Relaxed surfaces of CdO (P63mc)

Miller indices refer to the conventional cell with roughly a = 3.6 Å, c = 5.8 Å. A slab's termination, or an adsorbate's site, needn't be the most stable one. Unless it was free, the lattice is the bulk crystal's, which may come from another functional.

A (10-10) slab (10 Cd and 10 O atoms), relaxed in r2SCAN:
20
Lattice="3.6525 0 0 0 5.6253 0 0 0 28.0872" pbc="T T F"
O 1.826 2.217 7.197
Cd 1.826 0.151 7.507
Cd 0 2.777 8.16
O 0 4.982 8.281
O 0 2.169 10.325
Cd 0 5.588 10.425
Cd 1.826 2.746 11.373
O 1.826 4.969 11.433
O 1.826 2.161 13.494
Cd 1.826 5.568 13.547
Cd 0 2.755 14.54
O 0 4.974 14.593
O 0 2.156 16.654
Cd 0 5.558 16.714
Cd 1.826 2.776 17.662
O 1.826 4.981 17.762
O 1.826 2.17 19.806
Cd 1.826 5.59 19.927
Cd 0 2.964 20.58
O 0 5.029 20.89

A (11-20) slab (14 Cd and 14 O atoms), relaxed in r2SCAN:
28
Lattice="5.6253 0 0 0 6.3264 0 0 0 25.3376" pbc="T T F"
O 4.981 2.058 7.169
O 2.168 4.268 7.169
Cd 2.899 2.306 7.404
Cd 0.086 4.02 7.404
Cd 5.58 1.026 8.976
O 2.169 1.072 9.022
Cd 2.768 5.3 8.976
O 4.982 5.254 9.022
O 4.994 2.094 10.827
O 2.181 4.232 10.827
Cd 2.773 2.121 10.86
Cd 5.585 4.205 10.86
O 2.171 1.055 12.669
Cd 5.573 1.056 12.669
Cd 2.761 5.271 12.669
O 4.983 5.271 12.669
Cd 2.773 2.121 14.477
O 4.994 2.094 14.511
O 2.181 4.232 14.511
Cd 5.585 4.205 14.477
O 2.169 1.072 16.315
O 4.982 5.254 16.315
Cd 5.58 1.026 16.361
Cd 2.768 5.3 16.361
Cd 2.899 2.306 17.934
Cd 0.086 4.02 17.934
O 4.981 2.058 18.168
O 2.168 4.268 18.168

A (21-30) slab (18 Cd and 18 O atoms), relaxed in r2SCAN:
36
Lattice="5.6253 0 0 0 9.6637 0 0 0 24.3431" pbc="T T F"
O 2.185 7.536 7.098
Cd 0.11 7.349 7.398
O 4.986 5.395 7.599
Cd 2.903 5.686 7.798
O 2.168 1.398 8.477
Cd 2.755 9.012 8.568
O 4.972 8.916 8.69
Cd 0.088 1.257 8.766
O 2.169 4.805 9.624
Cd 5.586 4.751 9.572
Cd 2.764 2.739 10.034
O 4.974 2.731 10.121
O 2.165 8.261 10.627
Cd 5.575 8.224 10.731
Cd 2.755 6.232 11.194
O 4.976 6.173 11.156
O 2.164 2.093 12.067
Cd 5.57 2.083 12.152
Cd 2.757 9.651 12.191
O 4.977 9.642 12.276
Cd 5.568 5.503 13.149
O 2.163 5.562 13.187
Cd 2.763 3.511 13.613
O 4.978 3.473 13.716
O 2.162 9.003 14.222
Cd 5.576 8.995 14.31
O 4.982 6.93 14.719
Cd 2.773 6.983 14.771
Cd 2.9 0.813 15.577
O 2.159 2.819 15.653
Cd 5.568 2.723 15.775
O 4.981 0.673 15.866
Cd 0.091 6.049 16.545
O 2.173 6.34 16.744
Cd 2.922 4.386 16.945
O 4.998 4.199 17.245

A (20-21) slab (28 Cd and 28 O atoms), relaxed in r2SCAN with the first 20 atoms held:
56
Lattice="7.3051 0 0 1.8263 11.6868 0 0 0 25.2917" pbc="T T F"
Cd 3.653 4.247 11.157
Cd 7.305 4.247 11.157
Cd 1.826 1.254 11.41
Cd 5.479 1.254 11.41
O 3.653 6.385 11.758
O 7.305 6.385 11.758
O 1.826 3.392 12.011
O 5.479 3.392 12.011
Cd 3.653 9.663 12.679
Cd 7.305 9.663 12.679
Cd 1.826 6.67 12.933
Cd 5.479 6.67 12.933
O 1.826 0.114 13.28
O 5.479 0.114 13.28
O 1.826 8.807 13.534
O 5.479 8.807 13.534
Cd 1.826 3.391 14.202
Cd 5.479 3.391 14.202
Cd 3.653 0.398 14.456
Cd 7.305 0.398 14.456
O 2.019 2.452 7.697
O 5.737 0.57 8.118
Cd 7.325 1.995 8.271
Cd 3.924 1.744 8.404
Cd 1.969 4.518 8.356
Cd 5.502 5.451 8.647
O 1.869 6.6 8.846
O 4.025 3.978 9.033
O 7.166 4.154 8.962
O 5.454 7.548 8.977
Cd 8.761 10.877 9.519
Cd 7.481 7.479 9.769
Cd 3.458 7.589 9.834
Cd 5.355 10.214 9.893
O 3.639 0.665 10.399
O 7.33 1.156 10.39
O 3.301 9.752 10.41
O 7.314 9.57 10.491
O 1.917 5.535 14.917
O 5.383 5.538 14.913
O 3.648 2.538 15.122
O 7.31 2.59 15.154
Cd 7.302 5.976 15.733
Cd 1.686 8.833 15.708
Cd 5.613 8.821 15.714
Cd 3.649 6.434 15.818
O 5.573 10.944 16.354
O 1.733 10.961 16.358
O 7.306 7.896 16.628
O 3.648 8.433 16.645
Cd 3.591 2.021 17.235
Cd 7.375 2.005 17.262
Cd 3.655 10.783 17.329
Cd 7.299 11.284 17.531
O 1.837 1.173 18.027
O 5.477 1.644 18.132
